Relaxed point defects in InSbS3 (Pnma)

Each is one defect in a periodic cell, named by the atoms that it adds and removes. Nearby atoms may have rearranged, and its site needn't be the most stable one. Unless it was free, the lattice is the bulk crystal's, which may come from another functional.

Cl in place of one S atom (ClIn12S35Sb12, charge -1), loosely relaxed in r2SCAN+rVV10:
60
Lattice="9.3254 -3.824 0 0 -11.4719 0 0 0 -13.2766" pbc="T T T"
S 6.218 -10.505 -13.131
S 6.196 -6.759 -13.092
S 6.235 -2.941 -13.135
In 1.305 -10.518 -12.693
In 1.505 -2.848 -12.692
In 1.447 -6.706 -12.57
S 9.184 -12.402 -11.779
S 9.305 -4.789 -11.755
S 9.31 -8.541 -11.747
Sb 4.654 -12.362 -11.356
Sb 4.452 -9.343 -11.225
Sb 4.304 -4.793 -11.134
S 2.896 -2.716 -10.523
S 2.777 -6.558 -10.432
Cl 2.187 -10.198 -10.089
S 7.539 -14.321 -9.403
S 7.484 -10.458 -9.416
S 7.513 -6.662 -9.416
Sb 9.062 -12.382 -8.678
Sb 9.075 -8.573 -8.73
Sb 9.085 -4.761 -8.662
S 4.659 -12.34 -8.237
S 4.651 -8.59 -8.19
S 4.673 -4.744 -8.207
In 6.096 -10.467 -7.19
In 6.096 -6.682 -7.229
In 6.081 -2.808 -7.239
S 1.428 -10.484 -6.897
S 1.461 -6.674 -6.902
S 1.465 -2.857 -6.926
S 7.839 -12.385 -6.42
S 7.884 -8.574 -6.435
S 7.85 -4.752 -6.429
In 3.225 -12.423 -6.132
In 3.227 -8.599 -6.095
In 3.239 -4.777 -6.101
S 4.636 -10.525 -5.084
S 4.656 -6.698 -5.12
S 4.654 -2.857 -5.132
Sb 0.239 -10.507 -4.66
Sb 0.255 -6.679 -4.675
Sb 0.244 -2.858 -4.7
S 1.798 -0.943 -3.95
S 1.792 -8.594 -3.916
S 1.797 -4.756 -3.934
S 6.427 -12.43 -2.798
S 6.518 -8.616 -2.824
S 6.382 -4.848 -2.819
Sb 4.927 -10.516 -2.066
Sb 4.953 -6.749 -1.975
Sb 4.871 -2.92 -1.911
S 0.014 -10.572 -1.635
S 0.1 -2.864 -1.588
S 0.125 -6.705 -1.54
In 7.944 -12.451 -0.708
In 7.981 -8.594 -0.642
In 7.894 -4.847 -0.638
S 3.259 -12.372 -0.201
S 3.222 -4.785 -0.221
S 3.138 -8.82 -0.025

Cl in place of one S atom (ClIn12S35Sb12, charge +1), relaxed in r2SCAN+rVV10:
60
Lattice="9.3254 -3.824 0 0 -11.4719 0 0 0 -13.2766" pbc="T T T"
S 6.159 -2.869 -13.061
S 6.118 -10.501 -13.037
S 6.114 -6.721 -13.049
In 1.509 -10.503 -12.667
In 1.432 -6.676 -12.735
In 1.435 -2.859 -12.738
S 0.008 -8.617 -11.771
S 0.008 -0.912 -11.772
S 0.004 -4.764 -11.738
Sb 4.418 -12.424 -11.257
Sb 4.424 -8.583 -11.256
Sb 4.391 -4.77 -11.266
S 2.896 -10.506 -10.487
S 2.851 -6.692 -10.531
S 2.851 -2.857 -10.533
S 7.46 -14.337 -9.445
S 7.527 -10.499 -9.425
S 7.531 -6.697 -9.433
Sb 9.015 -12.419 -8.702
Sb 9.095 -8.593 -8.679
Sb 9.021 -4.774 -8.718
S 4.64 -12.411 -8.186
S 4.696 -8.582 -8.172
S 4.644 -4.767 -8.196
In 6.101 -10.528 -7.204
In 6.103 -6.648 -7.203
In 6.087 -2.861 -7.213
Cl 1.531 -10.513 -6.916
S 1.497 -6.747 -6.893
S 1.49 -2.828 -6.896
S 7.842 -12.421 -6.45
S 7.853 -4.769 -6.463
S 7.909 -8.596 -6.413
In 3.222 -4.79 -6.078
In 3.286 -12.48 -6.04
In 3.296 -8.567 -6.043
S 4.642 -10.527 -5.093
S 4.685 -6.672 -5.062
S 4.679 -2.912 -5.067
Sb 0.219 -6.709 -4.712
Sb 0.209 -2.862 -4.721
Sb 0.231 -10.51 -4.085
S 1.835 -8.597 -3.856
S 1.734 -4.779 -3.937
S 1.829 -0.957 -3.868
S 6.459 -12.423 -2.757
S 6.456 -8.608 -2.766
S 6.466 -4.786 -2.747
Sb 4.909 -10.511 -1.997
Sb 4.907 -6.705 -2.019
Sb 4.917 -2.877 -2.005
S 0.003 -10.529 -1.555
S 9.323 -10.535 -1.57
S 9.321 -6.695 -1.57
In 7.905 -8.611 -0.588
In 7.843 -12.374 -0.549
In 7.844 -4.851 -0.543
S 3.209 -12.413 -0.226
S 3.21 -8.603 -0.226
S 3.201 -4.769 -0.239

Cl in place of one S atom (ClIn12S35Sb12, atomic moments summing to 0.5 μB), relaxed in r2SCAN+rVV10:
60
Lattice="9.3254 -3.824 0 0 -11.4719 0 0 0 -13.2766" pbc="T T T"
S 6.157 -10.519 -13.036
S 6.167 -6.707 -13.043
S 6.181 -2.874 -13.048
In 1.454 -6.67 -12.701
In 1.457 -2.867 -12.697
In 1.478 -10.504 -12.647
S 0.022 -8.581 -11.706
S 0.021 -4.767 -11.716
S 0.021 -0.951 -11.705
Sb 4.469 -12.431 -11.301
Sb 4.472 -8.583 -11.307
Sb 4.44 -4.773 -11.267
S 2.952 -10.516 -10.541
S 2.901 -6.689 -10.529
S 2.899 -2.863 -10.528
S 7.46 -14.336 -9.429
S 7.49 -10.5 -9.39
S 7.498 -6.686 -9.391
Sb 9.011 -12.405 -8.712
Sb 9.022 -4.779 -8.723
Sb 9.067 -8.59 -8.605
S 4.644 -12.429 -8.16
S 4.657 -8.569 -8.154
S 4.633 -4.76 -8.162
Cl 1.718 -10.508 -7.252
In 6.056 -10.511 -7.179
In 6.07 -6.661 -7.171
In 6.079 -2.858 -7.182
S 1.449 -6.703 -6.894
S 1.442 -2.861 -6.892
S 7.841 -12.421 -6.422
S 7.841 -8.598 -6.394
S 7.848 -4.751 -6.425
In 3.199 -4.785 -6.053
In 3.227 -12.469 -6.043
In 3.231 -8.585 -6.042
S 4.608 -10.531 -5.069
S 4.64 -6.689 -5.043
S 4.641 -2.894 -5.049
Sb 0.206 -6.703 -4.679
Sb 0.195 -2.859 -4.675
Sb 9.29 -14.337 -4.446
S 1.691 -8.647 -3.956
S 1.683 -0.903 -3.966
S 1.743 -4.773 -3.909
S 6.482 -12.423 -2.744
S 6.475 -8.612 -2.745
S 6.488 -4.79 -2.742
Sb 4.916 -10.521 -1.979
Sb 4.925 -6.699 -2
Sb 4.94 -2.877 -1.995
S 0.041 -6.715 -1.552
S 0.087 -10.537 -1.493
S 0.042 -2.869 -1.548
In 7.933 -12.436 -0.567
In 7.942 -8.612 -0.578
In 7.924 -4.8 -0.559
S 3.236 -12.439 -0.233
S 3.237 -8.579 -0.229
S 3.235 -4.773 -0.225

Cl in place of one S atom (ClIn12S35Sb12, charge +1), relaxed in HSE06:
60
Lattice="9.3254 -3.824 0 0 -11.4719 0 0 0 -13.2766" pbc="T T T"
S 6.115 -6.717 -13.055
S 6.172 -2.867 -13.07
S 6.122 -10.502 -13.046
In 1.499 -10.505 -12.674
In 1.411 -6.672 -12.731
In 1.412 -2.86 -12.733
S 0.008 -8.627 -11.793
S 0.003 -0.904 -11.791
S 0 -4.765 -11.745
Sb 4.4 -12.424 -11.3
Sb 4.406 -8.584 -11.305
Sb 4.377 -4.767 -11.311
S 2.878 -6.689 -10.574
S 2.871 -2.858 -10.572
S 2.922 -10.508 -10.527
S 7.494 -14.333 -9.401
S 7.554 -10.493 -9.387
S 7.557 -6.699 -9.394
Sb 9.006 -4.773 -8.66
Sb 9.003 -12.413 -8.646
Sb 9.078 -8.589 -8.631
S 4.64 -12.419 -8.181
S 4.697 -8.583 -8.165
S 4.635 -4.767 -8.186
In 6.077 -10.532 -7.214
In 6.081 -6.645 -7.209
In 6.066 -2.862 -7.216
Cl 1.521 -10.509 -6.901
S 1.507 -6.743 -6.885
S 1.499 -2.827 -6.89
S 7.829 -12.417 -6.451
S 7.839 -4.778 -6.462
S 7.908 -8.598 -6.422
In 3.246 -4.789 -6.067
In 3.303 -12.474 -6.038
In 3.314 -8.572 -6.04
S 4.651 -10.524 -5.099
S 4.688 -6.674 -5.068
S 4.68 -2.904 -5.071
Sb 0.235 -6.709 -4.76
Sb 0.226 -2.869 -4.768
Sb 0.242 -10.516 -4.081
S 1.711 -4.781 -3.976
S 1.808 -8.598 -3.888
S 1.807 -0.962 -3.899
S 6.432 -12.423 -2.722
S 6.429 -8.609 -2.721
S 6.437 -4.787 -2.716
Sb 4.919 -10.514 -1.952
Sb 4.921 -6.706 -1.973
Sb 4.935 -2.878 -1.959
S 0.006 -10.528 -1.583
S 0.004 -6.707 -1.565
S 0.001 -2.872 -1.565
In 7.861 -12.369 -0.563
In 7.929 -8.612 -0.592
In 7.859 -4.857 -0.557
S 3.208 -12.42 -0.221
S 3.208 -8.603 -0.224
S 3.201 -4.768 -0.233

Cl in place of one S atom (ClIn12S35Sb12, atomic moments summing to 0.5 μB), relaxed in HSE06:
60
Lattice="9.3254 -3.824 0 0 -11.4719 0 0 0 -13.2766" pbc="T T T"
S 6.163 -10.519 -13.035
S 6.171 -6.698 -13.044
S 6.181 -2.873 -13.045
In 1.434 -6.674 -12.692
In 1.434 -2.864 -12.691
In 1.438 -10.505 -12.639
S 0.014 -8.576 -11.698
S 0.013 -4.768 -11.726
S 0.014 -0.96 -11.693
Sb 4.452 -8.581 -11.351
Sb 4.447 -12.427 -11.348
Sb 4.423 -4.769 -11.314
S 2.966 -10.513 -10.583
S 2.928 -6.686 -10.568
S 2.922 -2.862 -10.568
S 7.49 -14.333 -9.385
S 7.507 -10.498 -9.355
S 7.517 -6.687 -9.353
Sb 8.991 -12.395 -8.653
Sb 9.001 -4.78 -8.665
Sb 9.043 -8.589 -8.565
S 4.642 -12.434 -8.162
S 4.661 -8.571 -8.155
S 4.623 -4.761 -8.161
Cl 1.749 -10.502 -7.284
In 6.03 -10.515 -7.189
In 6.045 -6.658 -7.178
In 6.05 -2.861 -7.19
S 1.449 -6.697 -6.888
S 1.444 -2.862 -6.886
S 7.824 -12.425 -6.424
S 7.832 -8.599 -6.402
S 7.83 -4.758 -6.429
In 3.253 -12.465 -6.04
In 3.256 -8.586 -6.04
In 3.222 -4.786 -6.048
S 4.615 -10.527 -5.073
S 4.65 -2.893 -5.054
S 4.646 -6.685 -5.045
Sb 0.223 -6.706 -4.723
Sb 0.216 -2.867 -4.719
Sb 9.313 -14.342 -4.524
S 1.666 -8.654 -4.007
S 1.66 -0.901 -4.016
S 1.722 -4.777 -3.947
S 6.468 -12.428 -2.701
S 6.453 -8.613 -2.703
S 6.479 -4.786 -2.699
Sb 4.945 -10.529 -1.929
Sb 4.954 -6.696 -1.947
Sb 4.965 -2.879 -1.945
S 0.085 -10.531 -1.488
S 0.041 -6.715 -1.539
S 0.046 -2.866 -1.54
In 7.958 -12.443 -0.563
In 7.961 -8.611 -0.584
In 7.955 -4.791 -0.556
S 3.231 -12.44 -0.232
S 3.231 -8.586 -0.228
S 3.228 -4.774 -0.221

Cl in place of one S atom (ClIn12S35Sb12, charge -1), loosely relaxed in HSE06:
60
Lattice="9.3254 -3.824 0 0 -11.4719 0 0 0 -13.2766" pbc="T T T"
S 6.187 -3.092 -13.263
S 6.109 -10.514 -13.062
S 6.057 -6.667 -13.105
In 1.411 -2.883 -12.65
In 1.362 -6.717 -12.641
In 1.521 -10.526 -12.533
S 9.239 -12.481 -11.768
S 9.256 -8.601 -11.708
S 0.018 -0.933 -11.705
Sb 4.398 -12.468 -11.354
Sb 4.421 -8.588 -11.324
Sb 4.39 -4.825 -11.331
S 2.889 -6.713 -10.504
S 2.895 -2.888 -10.529
S 3.013 -10.572 -10.445
S 7.494 -14.319 -9.389
S 7.488 -10.482 -9.374
S 7.538 -6.663 -9.368
Sb 8.954 -12.376 -8.597
Sb 9.024 -8.589 -8.601
Sb 9.019 -4.754 -8.629
S 4.599 -12.406 -8.162
S 4.662 -4.771 -8.199
S 4.639 -8.557 -8.08
In 6.024 -10.513 -7.179
In 6.091 -6.646 -7.169
In 6.037 -2.831 -7.226
Cl 1.58 -10.469 -7.016
S 1.432 -2.828 -6.888
S 1.463 -6.693 -6.809
S 7.776 -12.39 -6.431
S 7.826 -8.58 -6.428
S 7.86 -4.714 -6.44
In 3.216 -4.791 -6.112
In 3.176 -12.41 -6.05
In 3.29 -8.498 -5.91
S 4.6 -10.534 -5.061
S 4.604 -2.865 -5.129
S 4.727 -6.568 -5.031
Sb 0.191 -2.916 -4.726
Sb 0.344 -6.741 -4.52
Sb 9.13 -14.486 -3.921
S 1.777 -4.717 -3.922
S 1.602 -0.961 -3.937
S 1.906 -8.459 -3.803
S 7.224 -4.591 -3.188
S 6.546 -12.281 -2.812
S 6.41 -8.466 -2.725
Sb 5.184 -3.546 -2.268
Sb 5.028 -10.516 -2.1
Sb 4.722 -6.572 -1.976
S 0.105 -10.453 -1.474
S 0.022 -6.678 -1.509
S 0.044 -2.903 -1.501
In 7.802 -12.396 -0.62
In 7.864 -8.61 -0.597
In 7.96 -4.859 -0.56
S 3.158 -12.456 -0.196
S 3.104 -4.839 -0.17
S 3.132 -8.655 -0.117

One interstitial H atom (HIn12S36Sb12, charge +1), loosely relaxed in r2SCAN+rVV10:
61
Lattice="9.3254 -3.824 0 0 -11.4719 0 0 0 -13.2766" pbc="T T T"
S 6.146 -2.875 -13.053
S 6.111 -10.495 -13.033
S 6.096 -6.731 -13.045
In 1.433 -6.681 -12.726
In 1.435 -2.858 -12.728
In 1.517 -10.505 -12.648
S 0.015 -8.623 -11.756
S 0.012 -0.912 -11.757
S 0.002 -4.764 -11.732
Sb 4.455 -12.458 -11.253
Sb 4.395 -4.771 -11.252
Sb 4.458 -8.556 -11.247
S 2.943 -10.513 -10.505
S 2.857 -6.692 -10.521
S 2.859 -2.858 -10.52
S 7.51 -14.341 -9.399
S 7.515 -10.495 -9.414
S 7.501 -6.702 -9.404
Sb 9.064 -8.59 -8.695
Sb 9.044 -4.782 -8.651
Sb 9.04 -12.411 -8.644
H 2.356 -10.515 -8.311
S 4.698 -12.429 -8.2
S 4.718 -8.573 -8.19
S 4.659 -4.764 -8.168
S 1.61 -10.524 -7.16
In 6.115 -10.523 -7.194
In 6.11 -6.652 -7.175
In 6.104 -2.867 -7.181
S 1.491 -6.716 -6.883
S 1.491 -2.854 -6.881
S 7.867 -12.429 -6.409
S 7.896 -8.596 -6.405
S 7.871 -4.766 -6.414
In 3.245 -12.442 -6.091
In 3.248 -8.613 -6.093
In 3.229 -4.788 -6.055
S 4.651 -10.532 -5.093
S 4.65 -6.714 -5.06
S 4.651 -2.873 -5.06
Sb 0.211 -6.7 -4.711
Sb 0.214 -2.87 -4.707
Sb 0.151 -10.516 -3.977
S 1.794 -8.631 -3.881
S 1.742 -4.781 -3.91
S 1.799 -0.929 -3.886
S 6.456 -8.612 -2.759
S 6.465 -12.428 -2.738
S 6.459 -4.789 -2.738
Sb 4.902 -10.515 -2.003
Sb 4.898 -6.713 -2.034
Sb 4.908 -2.879 -2.015
S 9.32 -10.547 -1.559
S 9.315 -6.686 -1.56
S 9.305 -14.359 -1.511
In 7.911 -8.615 -0.584
In 7.825 -12.361 -0.512
In 7.821 -4.871 -0.507
S 3.211 -12.414 -0.214
S 3.213 -8.607 -0.214
S 3.199 -4.768 -0.226

One interstitial H atom (HIn12S36Sb12, charge -1), loosely relaxed in r2SCAN+rVV10:
61
Lattice="9.3254 -3.824 0 0 -11.4719 0 0 0 -13.2766" pbc="T T T"
S 6.172 -10.521 -13.063
S 6.174 -2.856 -13.066
S 6.182 -6.704 -13.046
In 1.503 -10.537 -12.723
In 1.532 -6.639 -12.714
In 1.515 -2.874 -12.725
S 0.056 -8.576 -11.733
S 0.065 -4.766 -11.704
S 0.059 -0.961 -11.727
Sb 4.494 -8.585 -11.282
Sb 4.463 -12.404 -11.216
Sb 4.548 -4.729 -11.147
S 2.902 -10.488 -10.533
S 2.988 -6.667 -10.53
S 2.924 -2.852 -10.507
S 7.226 -3.044 -9.568
H 0.851 -6.886 -9.528
S 7.388 -10.465 -9.444
S 7.411 -6.72 -9.445
Sb 9.208 -12.168 -9.089
Sb 8.86 -4.698 -8.798
Sb 8.975 -8.6 -8.719
S 4.613 -12.385 -8.177
S 4.58 -4.781 -8.161
S 4.641 -8.638 -8.144
In 6.026 -6.69 -7.196
In 6.096 -2.817 -7.246
In 6.109 -10.56 -7.107
S 1.469 -10.539 -6.907
S 1.431 -2.897 -6.888
S 1.437 -6.716 -6.836
S 7.781 -4.778 -6.46
S 7.816 -12.41 -6.395
S 7.809 -8.596 -6.424
In 3.164 -12.448 -6.069
In 3.174 -8.628 -6.048
In 3.163 -4.786 -6.039
S 4.614 -6.711 -5.054
S 4.631 -2.882 -5.101
S 4.598 -10.534 -5.029
Sb 0.152 -10.521 -4.796
Sb 0.156 -6.74 -4.703
Sb 0.215 -2.888 -4.681
S 1.678 -8.637 -3.902
S 1.722 -4.782 -3.88
S 1.707 -0.961 -3.911
S 6.484 -12.423 -2.784
S 6.509 -8.599 -2.757
S 6.5 -4.778 -2.755
Sb 4.95 -10.518 -2.053
Sb 4.954 -6.691 -2.015
Sb 4.934 -2.879 -2.019
S 0.037 -10.509 -1.514
S 0.05 -6.705 -1.517
S 0.041 -2.878 -1.533
In 7.903 -12.423 -0.594
In 7.94 -4.783 -0.557
In 7.945 -8.611 -0.549
S 3.263 -12.423 -0.215
S 3.24 -8.589 -0.221
S 3.303 -4.749 -0.191

One interstitial H atom (HIn12S36Sb12, atomic moments summing to 0.5 μB), loosely relaxed in r2SCAN+rVV10:
61
Lattice="9.3254 -3.824 0 0 -11.4719 0 0 0 -13.2766" pbc="T T T"
S 6.15 -10.519 -13.031
S 6.149 -6.707 -13.034
S 6.167 -2.876 -13.039
In 1.459 -10.506 -12.667
In 1.451 -6.676 -12.693
In 1.45 -2.864 -12.693
S 0.022 -8.586 -11.699
S 0.015 -4.768 -11.709
S 0.019 -0.95 -11.697
Sb 4.484 -12.45 -11.303
Sb 4.49 -8.566 -11.302
Sb 4.438 -4.774 -11.255
S 2.959 -10.52 -10.574
S 2.903 -6.692 -10.521
S 2.9 -2.861 -10.523
S 7.5 -14.338 -9.396
S 7.482 -10.498 -9.386
S 7.477 -6.699 -9.376
Sb 9.037 -12.405 -8.658
Sb 9.042 -4.783 -8.668
Sb 9.043 -8.595 -8.625
H 2.422 -10.503 -8.331
S 4.668 -12.429 -8.17
S 4.663 -8.578 -8.165
S 4.645 -4.761 -8.158
S 1.622 -10.516 -7.21
In 6.072 -10.51 -7.177
In 6.074 -6.671 -7.167
In 6.085 -2.862 -7.173
S 1.446 -6.686 -6.88
S 1.445 -2.879 -6.878
S 7.855 -12.431 -6.398
S 7.835 -8.599 -6.391
S 7.857 -4.756 -6.401
In 3.207 -12.444 -6.057
In 3.209 -8.615 -6.052
In 3.206 -4.787 -6.05
S 4.633 -10.535 -5.06
S 4.634 -2.879 -5.053
S 4.632 -6.708 -5.049
Sb 0.211 -6.699 -4.67
Sb 0.21 -2.871 -4.663
Sb 0.002 -10.516 -4.42
S 1.707 -8.636 -3.928
S 1.755 -4.78 -3.892
S 1.702 -0.92 -3.935
S 6.482 -12.428 -2.732
S 6.473 -8.609 -2.739
S 6.481 -4.79 -2.73
Sb 4.92 -10.523 -1.989
Sb 4.92 -6.7 -2.002
Sb 4.928 -2.876 -1.992
S 0.055 -10.535 -1.496
S 0.031 -6.713 -1.538
S 0.029 -2.874 -1.538
In 7.929 -8.615 -0.564
In 7.922 -12.43 -0.548
In 7.918 -4.805 -0.544
S 3.232 -12.439 -0.23
S 3.233 -8.587 -0.222
S 3.226 -4.773 -0.215

One S vacancy (In12S35Sb12, charge +2), relaxed in r2SCAN+rVV10:
59
Lattice="9.3254 -3.824 0 0 -11.4719 0 0 0 -13.2766" pbc="T T T"
S 6.019 -6.788 -13.059
S 6.24 -2.872 -13.122
S 6.066 -10.439 -13.028
In 1.463 -6.676 -12.795
In 1.456 -2.863 -12.788
In 1.624 -10.512 -12.554
S 0.036 -8.666 -11.864
S 0.021 -0.87 -11.861
S 0.019 -4.768 -11.78
Sb 4.353 -4.771 -11.229
Sb 4.404 -12.454 -11.136
Sb 4.411 -8.557 -11.109
S 2.802 -6.674 -10.515
S 2.805 -2.861 -10.506
S 2.894 -10.523 -10.367
S 7.542 -14.333 -9.411
S 7.54 -10.523 -9.429
S 7.544 -6.671 -9.439
Sb 9.071 -8.591 -8.671
Sb 9.08 -4.767 -8.65
Sb 9.076 -12.415 -8.614
S 4.662 -12.418 -8.181
S 4.641 -8.572 -8.184
S 4.656 -4.772 -8.187
In 6.098 -10.491 -7.234
In 6.106 -6.68 -7.239
In 6.093 -2.867 -7.237
S 1.487 -10.517 -6.91
S 1.484 -6.706 -6.853
S 1.49 -2.865 -6.863
S 7.847 -8.596 -6.45
S 7.86 -12.424 -6.416
S 7.87 -4.771 -6.437
In 3.224 -4.786 -6.06
In 3.243 -12.459 -6.026
In 3.232 -8.597 -6.015
S 4.675 -10.534 -5.09
S 4.692 -6.694 -5.078
S 4.698 -2.888 -5.074
Sb 0.184 -10.526 -4.807
Sb 0.243 -6.693 -4.635
Sb 0.247 -2.875 -4.646
S 1.725 -8.65 -3.87
S 1.789 -4.778 -3.87
S 1.73 -0.918 -3.879
S 6.474 -8.61 -2.793
S 6.523 -4.774 -2.752
S 6.556 -12.436 -2.743
Sb 4.922 -10.515 -2.067
Sb 4.91 -6.705 -2.141
Sb 4.959 -2.865 -2.097
S 9.296 -10.57 -1.583
S 9.28 -6.64 -1.578
In 7.91 -8.607 -0.6
In 7.7 -12.231 -0.418
In 7.676 -4.997 -0.407
S 3.221 -12.4 -0.184
S 3.217 -8.637 -0.182
S 3.219 -4.75 -0.247

One S vacancy (In12S35Sb12), loosely relaxed in r2SCAN+rVV10:
59
Lattice="9.3254 -3.824 0 0 -11.4719 0 0 0 -13.2766" pbc="T T T"
S 6.254 -10.523 -13.069
S 6.122 -6.79 -13.027
S 6.281 -2.89 -13.032
In 1.523 -6.688 -12.66
In 1.462 -2.903 -12.743
In 1.589 -10.616 -12.367
S 9.299 -4.87 -11.703
S 0.059 -4.8 -11.701
S 0.152 -8.617 -11.595
Sb 4.719 -8.338 -11.621
Sb 4.06 -12.109 -11.377
Sb 4.507 -4.569 -11.337
S 3.113 -6.603 -10.631
S 2.875 -2.756 -10.59
S 7.442 -14.335 -9.386
S 7.459 -10.521 -9.384
S 7.433 -6.707 -9.39
Sb 8.992 -12.421 -8.593
Sb 9.001 -8.608 -8.612
Sb 8.979 -4.778 -8.614
S 4.499 -12.367 -8.194
S 4.517 -8.616 -8.182
S 4.552 -4.755 -8.179
In 5.976 -10.507 -7.217
In 5.977 -6.696 -7.232
In 5.96 -2.828 -7.233
S 1.397 -6.692 -6.875
S 1.389 -2.871 -6.884
S 1.373 -10.533 -6.842
S 7.735 -12.42 -6.388
S 7.766 -8.601 -6.397
S 7.749 -4.788 -6.408
In 3.173 -12.449 -6.033
In 3.173 -8.636 -6.042
In 3.162 -4.763 -6.042
S 4.603 -6.699 -5.06
S 4.617 -2.884 -5.062
S 4.61 -10.542 -5.045
Sb 0.18 -6.702 -4.668
Sb 0.151 -2.875 -4.684
Sb 0.183 -10.526 -4.625
S 1.732 -8.608 -3.9
S 1.707 -4.781 -3.898
S 1.706 -0.974 -3.888
S 6.58 -8.631 -2.801
S 6.586 -12.463 -2.715
S 6.578 -4.882 -2.733
Sb 5.006 -6.742 -2.16
Sb 5.038 -10.571 -2.039
Sb 4.942 -2.836 -1.875
S 0.129 -6.736 -1.506
S 0.022 -2.905 -1.538
S 0.258 -10.504 -1.403
In 7.986 -8.67 -0.573
In 8.065 -4.689 -0.636
S 3.309 -12.557 -0.482
In 8.061 -12.474 -0.506
S 3.227 -8.66 -0.254
S 3.284 -4.747 -0.273

One S vacancy (In12S35Sb12, charge -2), loosely relaxed in r2SCAN+rVV10:
59
Lattice="9.3254 -3.824 0 0 -11.4719 0 0 0 -13.2766" pbc="T T T"
S 6.323 -10.455 -13.12
S 6.285 -6.658 -13.149
S 6.281 -2.849 -12.994
In 1.546 -6.682 -12.712
In 1.536 -2.854 -12.641
In 1.416 -10.517 -12.44
S 0.038 -8.541 -11.674
S 9.269 -4.856 -11.698
S 0.034 -4.813 -11.749
Sb 4.588 -8.725 -11.44
Sb 4.362 -4.792 -11.183
Sb 3.716 -11.579 -11.134
S 2.935 -6.86 -10.575
S 2.828 -3.055 -10.468
S 7.464 -14.343 -9.389
S 7.467 -10.542 -9.392
S 7.477 -6.712 -9.411
Sb 9.042 -8.614 -8.71
Sb 9.021 -4.788 -8.672
Sb 9.022 -12.428 -8.631
S 4.555 -12.411 -8.167
S 4.568 -8.655 -8.224
S 4.615 -4.804 -8.2
In 6.012 -10.523 -7.201
In 6.031 -6.736 -7.233
In 6.005 -2.866 -7.21
S 1.395 -10.54 -6.866
S 1.397 -6.717 -6.886
S 1.401 -2.889 -6.884
S 7.782 -12.434 -6.404
S 7.817 -8.617 -6.436
S 7.8 -4.795 -6.421
In 3.184 -8.632 -6.092
In 3.177 -4.799 -6.094
In 3.208 -12.46 -6.042
S 4.612 -10.527 -5.064
S 4.611 -6.719 -5.125
S 4.611 -2.915 -5.078
Sb 0.198 -10.535 -4.632
Sb 0.208 -6.716 -4.62
Sb 0.184 -2.893 -4.644
S 1.763 -8.623 -3.913
S 1.753 -4.799 -3.917
S 1.737 -0.967 -3.907
S 6.545 -8.58 -2.836
S 6.55 -4.705 -2.8
S 6.529 -12.437 -2.749
Sb 4.985 -10.505 -1.955
Sb 5.013 -6.683 -1.999
Sb 4.979 -2.819 -1.819
S 0.136 -6.729 -1.567
S 0.16 -2.871 -1.554
S 0.186 -10.517 -1.445
In 7.993 -12.457 -0.578
In 8.005 -8.59 -0.646
In 7.972 -4.769 -0.629
S 3.344 -8.576 -0.358
S 3.333 -12.378 -0.288
S 3.279 -4.773 -0.239

One S vacancy (In12S35Sb12, charge -1, atomic moments summing to 0.5 μB), loosely relaxed in r2SCAN+rVV10:
59
Lattice="9.3254 -3.824 0 0 -11.4719 0 0 0 -13.2766" pbc="T T T"
S 6.279 -10.511 -13.053
S 6.257 -6.67 -13.084
S 6.267 -2.87 -13.035
In 1.56 -6.702 -12.7
In 1.492 -2.888 -12.721
In 1.608 -10.602 -12.462
S 0.088 -4.805 -11.708
S 0.02 -1.023 -11.688
S 0.173 -8.624 -11.627
Sb 4.046 -12.075 -11.34
Sb 4.469 -8.591 -11.295
Sb 4.516 -4.677 -11.338
S 3.018 -6.642 -10.576
S 2.926 -2.821 -10.597
S 7.441 -14.335 -9.403
S 7.454 -10.527 -9.403
S 7.443 -6.701 -9.404
Sb 8.995 -12.423 -8.62
Sb 9 -8.61 -8.646
Sb 8.989 -4.78 -8.64
S 4.492 -12.364 -8.205
S 4.525 -8.617 -8.187
S 4.556 -4.756 -8.209
In 5.979 -10.511 -7.217
In 5.976 -6.686 -7.235
In 5.953 -2.832 -7.246
S 1.373 -6.703 -6.873
S 1.371 -2.878 -6.882
S 1.359 -10.521 -6.843
S 7.726 -12.426 -6.411
S 7.76 -8.601 -6.422
S 7.751 -4.779 -6.421
In 3.156 -12.435 -6.05
In 3.16 -4.781 -6.071
In 3.157 -8.624 -6.046
S 4.596 -10.533 -5.063
S 4.589 -6.704 -5.095
S 4.59 -2.873 -5.09
Sb 0.139 -2.878 -4.664
Sb 0.167 -10.527 -4.611
Sb 0.167 -6.701 -4.64
S 1.716 -8.605 -3.893
S 1.71 -4.786 -3.916
S 1.698 -0.972 -3.899
S 6.582 -8.609 -2.79
S 6.595 -4.793 -2.789
S 6.587 -12.439 -2.733
Sb 5.049 -10.531 -1.98
Sb 5.057 -6.693 -2.015
Sb 4.986 -2.824 -1.906
S 0.122 -6.728 -1.516
S 0.094 -2.912 -1.547
S 0.203 -10.532 -1.424
In 7.987 -8.632 -0.562
In 8.008 -4.769 -0.603
S 3.323 -12.517 -0.466
In 8.051 -12.474 -0.514
S 3.306 -8.612 -0.253
S 3.298 -4.764 -0.277
